Relaxed point defects in CdZnTe2 (R3m)

Each is one defect in a periodic cell, named by the atoms that it adds and removes. Nearby atoms may have rearranged, and its site needn't be the most stable one. Unless it was free, the lattice is the bulk crystal's, which may come from another functional.

One interstitial H atom (Cd12HTe24Zn12, charge +1), loosely relaxed in r2SCAN:
49
Lattice="-8.9412 2.5811 -7.3598 -2.2353 -9.0338 -7.3598 -11.1765 1.2905 7.3598" pbc="T T T"
Te -11.543 -6.244 -12.05
Zn -11.178 -3.7 -11.047
Te -4.509 -7.722 -8.484
Te -15.642 -3.866 -8.458
Te -6.686 -3.866 -8.46
Te -8.933 -0.035 -8.462
Te -11.176 -3.872 -8.439
Cd -17.879 -5.185 -7.43
Cd -13.427 -5.16 -7.378
Cd -8.918 -5.125 -7.385
Cd -11.184 -1.289 -7.372
Te -13.39 -5.157 -4.557
Te -8.939 -5.159 -4.564
Te -4.495 -5.154 -4.563
Te -17.801 -5.148 -4.591
Te -6.681 -1.377 -4.574
Te -20.101 -1.282 -4.56
Te -15.652 -1.3 -4.558
Te -13.484 2.594 -4.554
Te -11.184 -1.303 -4.55
H -7.954 1.922 -4.109
Zn -15.591 -6.466 -3.769
Zn -11.168 -6.448 -3.758
Zn -15.7 1.271 -3.764
Zn -6.727 -6.444 -3.732
Zn -17.879 -2.565 -3.732
Zn -13.423 -2.588 -3.749
Zn -8.968 -2.602 -3.72
Zn -4.424 -2.602 -3.733
Zn -11.368 1.223 -3.702
Zn -6.176 0.981 -3.573
Te -11.154 -6.437 -1.112
Te -13.403 -2.572 -1.108
Te -8.934 -2.601 -1.093
Te -4.464 -2.585 -1.097
Te -15.619 1.28 -1.121
Te -11.172 1.297 -1.09
Te -6.717 1.299 -1.065
Cd -17.847 0.011 -0.053
Cd -15.628 -3.861 -0.033
Cd -11.191 -3.866 -0.026
Cd -6.699 -3.877 -0.017
Cd -13.403 -0.008 -0.012
Cd -8.968 -0.041 -0.025
Cd -4.473 -0.021 -0.012
Te -13.396 -0.009 2.809
Te -8.955 0.01 2.799
Zn -11.167 -1.288 3.609
Cd -11.188 1.289 7.15

One interstitial H atom (Cd25HTe50Zn25, charge -1), loosely relaxed in r2SCAN:
101
Lattice="-11.1765 -6.4527 7.3598 0 12.9055 7.3598 -11.1765 6.4527 -7.3598" pbc="T T T"
Te -11.178 6.448 -4.553
Zn -13.409 5.158 -3.753
Zn -8.937 5.151 -3.759
Zn -11.18 9.017 -3.704
Te -8.941 12.91 -1.356
Te -20.117 1.33 -1.121
Te -15.643 1.297 -1.106
Te -11.168 1.3 -1.108
Te -6.699 1.296 -1.112
Te -2.224 1.292 -1.113
Te -17.863 5.149 -1.143
Te -13.408 5.181 -1.109
Te -8.934 5.176 -1.114
Te -4.464 5.173 -1.113
Te -15.695 9.01 -1.108
Te -11.182 9.078 -1.066
Te -6.688 9.067 -1.078
Te -13.383 12.884 -1.078
Te -11.144 16.783 -1.074
Cd -17.9 0.022 -0.026
Cd -15.641 3.881 -0.027
Cd -11.172 3.886 -0.036
Cd -6.698 3.879 -0.037
Cd -13.432 7.773 -0.029
Cd -8.934 7.768 -0.049
Cd -15.632 11.587 -0.028
Cd -11.034 11.707 -0.04
Cd -6.825 11.693 -0.049
Cd -8.936 15.348 -0.047
Zn -20.12 6.457 2.451
Te -17.869 -0.012 2.805
Te -13.408 0.004 2.792
Te -8.939 0.002 2.796
Te -4.464 0.004 2.788
Te -20.117 3.763 2.827
Te -15.649 3.874 2.803
Te -11.178 3.88 2.791
Te -6.697 3.877 2.788
Te -2.229 3.872 2.805
Te -13.397 7.747 2.803
Te -8.937 7.749 2.792
Te -4.486 7.746 2.803
Te -17.778 7.807 2.826
Te -15.629 11.632 2.803
Te -11.155 11.622 2.793
Te -6.702 11.62 2.788
Te -13.4 15.489 2.794
Te -8.933 15.481 2.79
Zn -15.635 -1.306 3.598
Zn -11.179 -1.302 3.592
Zn -6.697 -1.297 3.589
Zn -17.874 2.558 3.639
Zn -13.416 2.591 3.615
Zn -8.939 2.595 3.591
Zn -4.459 2.587 3.618
Zn -15.623 6.456 3.639
Zn -11.168 6.462 3.606
Zn -6.716 6.456 3.608
Zn -2.266 6.455 3.639
Zn -17.856 10.35 3.643
Zn -13.392 10.331 3.598
Zn -8.923 10.332 3.603
Zn -4.471 10.33 3.597
Zn -15.63 14.204 3.61
Zn -11.159 14.193 3.604
Zn -6.705 14.19 3.599
Te -11.193 -1.3 6.221
Te -13.376 2.563 6.248
Te -8.944 2.612 6.217
Te -13.406 10.332 6.244
Te -4.457 10.328 6.244
Te -15.651 6.432 6.284
Te -11.172 6.458 6.252
Te -6.69 6.452 6.253
Te -17.904 10.335 6.286
Te -8.93 10.33 6.251
Cd -13.412 -2.581 7.336
Cd -15.629 1.307 7.333
Cd -13.402 5.14 7.332
Cd -8.932 5.169 7.334
Cd -15.652 9.032 7.31
Cd -11.171 9.041 7.323
Cd -6.692 9.035 7.325
Cd -2.214 9.028 7.313
Cd -13.406 12.91 7.329
Cd -8.934 12.911 7.334
Cd -4.461 12.909 7.323
Cd -8.941 -2.524 7.365
Cd -11.121 1.261 7.367
Cd -6.78 1.251 7.371
H -8.93 0.014 8.219
Te -15.64 9.028 10.149
Te -11.172 9.028 10.146
Te -11.28 1.347 10.187
Te -13.412 5.173 10.163
Te -8.937 5.155 10.162
Te -6.7 9.028 10.15
Zn -11.189 3.891 11.003
Zn -13.408 7.742 10.959
Zn -8.939 7.73 10.962
Cd -11.153 6.466 14.697

One interstitial H atom (Cd25HTe50Zn25, atomic moments summing to 0.6 μB), relaxed in r2SCAN:
101
Lattice="-11.1765 -6.4527 7.3598 0 12.9055 7.3598 -11.1765 6.4527 -7.3598" pbc="T T T"
Te -11.714 6.749 -4.77
H -9.961 5.81 -4.266
Zn -8.644 5.01 -3.684
Zn -13.589 5.148 -3.742
Zn -11.258 9.173 -3.749
Te -2.312 1.326 -1.177
Te -20.107 1.282 -1.11
Te -15.654 1.289 -1.115
Te -11.183 1.28 -1.114
Te -6.706 1.279 -1.111
Te -17.894 5.146 -1.101
Te -8.89 5.128 -1.063
Te -13.408 5.159 -1.115
Te -4.462 5.156 -1.115
Te -15.649 9.028 -1.095
Te -11.172 9.022 -1.118
Te -6.698 9.034 -1.114
Te -13.406 12.91 -1.102
Te -8.943 12.899 -1.113
Te -11.171 16.756 -1.11
Cd -6.662 3.841 0.01
Cd -15.642 3.867 -0.03
Cd -11.163 3.859 -0.047
Cd -13.409 7.738 -0.028
Cd -8.924 7.73 -0.042
Cd -11.173 11.598 -0.032
Te -17.748 -0.01 2.792
Te -13.374 -0.003 2.787
Te -8.974 0 2.792
Te -4.588 0.017 2.795
Te -20.124 3.857 2.808
Te -15.644 3.868 2.795
Te -11.183 3.876 2.787
Te -6.725 3.877 2.822
Te -2.31 3.961 2.795
Te -17.885 7.737 2.798
Te -13.413 7.74 2.797
Te -8.952 7.743 2.789
Te -4.493 7.765 2.793
Te -15.651 11.611 2.792
Te -11.181 11.61 2.793
Te -6.695 11.581 2.791
Te -8.887 15.393 2.8
Te -13.422 15.488 2.806
Zn -15.565 -1.312 3.601
Zn -11.175 -1.308 3.6
Zn -6.775 -1.295 3.615
Zn -17.865 2.56 3.607
Zn -13.406 2.578 3.602
Zn -8.96 2.58 3.608
Zn -4.501 2.598 3.627
Zn -20.117 6.441 3.608
Zn -15.645 6.448 3.601
Zn -11.179 6.451 3.605
Zn -6.72 6.461 3.609
Zn -2.267 6.508 3.616
Zn -17.889 10.323 3.59
Zn -13.415 10.319 3.599
Zn -8.945 10.318 3.601
Zn -4.46 10.328 3.6
Zn -6.673 14.138 3.607
Zn -15.663 14.189 3.601
Zn -11.171 14.187 3.609
Te -11.174 -1.304 6.247
Te -13.407 2.569 6.246
Te -15.642 6.442 6.245
Te -11.177 6.447 6.247
Te -17.885 10.32 6.231
Te -13.41 10.319 6.243
Te -8.94 10.323 6.244
Te -4.467 10.318 6.246
Te -8.946 2.573 6.251
Te -6.708 6.454 6.251
Cd -13.411 -2.578 7.335
Cd -8.95 -2.591 7.345
Cd -15.643 1.28 7.328
Cd -11.176 1.273 7.333
Cd -6.711 1.276 7.331
Cd -13.407 5.147 7.326
Cd -17.88 5.161 7.327
Cd -8.942 5.155 7.326
Cd -4.469 5.165 7.326
Cd -20.099 9.025 7.34
Cd -15.652 9.028 7.305
Cd -11.172 9.03 7.325
Cd -6.706 9.035 7.33
Cd -2.24 9.032 7.342
Cd -17.873 12.885 7.337
Cd -13.424 12.897 7.324
Cd -8.943 12.902 7.326
Cd -4.481 12.891 7.336
Te -13.406 5.156 10.149
Te -15.653 9.025 10.124
Te -11.176 9.024 10.149
Te -11.18 1.288 10.161
Te -8.946 5.155 10.151
Te -6.721 9.032 10.156
Zn -13.431 7.747 10.915
Zn -11.173 3.867 10.96
Zn -8.945 7.732 10.957
Cd -11.239 6.476 14.541
